Relaxed surfaces of CoSb (P63/mmc)

Miller indices refer to the conventional cell with roughly a = 3.9 Å, c = 5.2 Å. A slab's termination, or an adsorbate's site, needn't be the most stable one. Unless it was free, the lattice is the bulk crystal's, which may come from another functional.

A (10-10) slab (8 Co and 8 Sb atoms), relaxed in r2SCAN:
16
Lattice="3.8583 0 0 0 5.1581 0 0 0 26.6281" pbc="T T F"
Sb 1.929 3.87 7.197
Co 0 2.615 8.364
Co 0 5.123 8.365
Sb 1.929 1.29 9.317
Sb 0 3.868 10.562
Co 1.929 0.022 11.64
Co 1.929 2.556 11.64
Sb 0 1.289 12.778
Sb 1.929 3.868 13.85
Co 0 2.601 14.988
Co 0 5.135 14.988
Sb 1.929 1.289 16.066
Sb 0 3.869 17.311
Co 1.929 0.036 18.264
Co 1.929 2.544 18.263
Sb 0 1.291 19.431

A (10-10) slab with H added as an adsorbate (16 Co, 1 H and 16 Sb atoms), relaxed in r2SCAN with the first 16 atoms held:
33
Lattice="3.8583 5.1581 0 -3.8583 5.1581 0 0 0 26.6281" pbc="T T F"
Sb -1.929 3.87 5.947
Sb 1.929 3.87 5.947
Co 0 2.615 7.114
Co 0 5.123 7.115
Co 0 7.773 7.114
Co 0 10.281 7.115
Sb -1.929 6.448 8.067
Sb 1.929 6.448 8.067
Sb 0 3.868 9.312
Sb 0 9.026 9.312
Co -1.929 5.18 10.39
Co 1.929 5.18 10.39
Co -1.929 7.714 10.39
Co 1.929 7.714 10.39
Sb 0 1.289 11.528
Sb 0 6.447 11.528
Sb -1.929 3.868 12.61
Sb 1.929 3.868 12.602
Co 0.01 2.595 13.734
Co 0.011 5.141 13.735
Co -0.011 7.753 13.734
Co -0.011 10.299 13.735
Sb -1.929 6.42 14.799
Sb 1.929 6.474 14.8
Sb 0.021 3.868 16.016
Sb -0.021 9.026 16.016
Co -1.929 5.16 17.068
Co 1.929 5.264 17.06
Co -1.929 7.628 17.06
Co 1.929 7.735 17.068
H -1.929 3.869 18.101
Sb -0.001 1.289 18.245
Sb 0.001 6.447 18.246

A (10-10) slab with S added as an adsorbate (16 Co, 1 S and 16 Sb atoms), relaxed in r2SCAN with the first 16 atoms held:
33
Lattice="3.8583 5.1581 0 -3.8583 5.1581 0 0 0 26.6281" pbc="T T F"
Sb -1.929 3.87 5.947
Sb 1.929 3.87 5.947
Co 0 2.615 7.114
Co 0 5.123 7.115
Co 0 7.773 7.114
Co 0 10.281 7.115
Sb -1.929 6.448 8.067
Sb 1.929 6.448 8.067
Sb 0 3.868 9.312
Sb 0 9.026 9.312
Co -1.929 5.18 10.39
Co 1.929 5.18 10.39
Co -1.929 7.714 10.39
Co 1.929 7.714 10.39
Sb 0 1.289 11.528
Sb 0 6.447 11.528
Sb -1.93 3.868 12.615
Sb 1.928 3.868 12.6
Co 0.012 2.593 13.738
Co 0.012 5.142 13.737
Co 3.845 5.142 13.737
Co -0.014 7.752 13.738
Sb -1.93 6.431 14.816
Sb 1.928 6.461 14.816
Sb 0.029 3.869 16.026
Sb -0.033 9.027 16.026
Co -1.932 5.169 17.054
Co 1.926 7.727 17.051
Co 1.927 5.263 17.166
Co -1.931 7.631 17.164
Sb -0.003 1.292 18.407
Sb -0.002 6.448 18.408
S -1.93 3.869 18.753
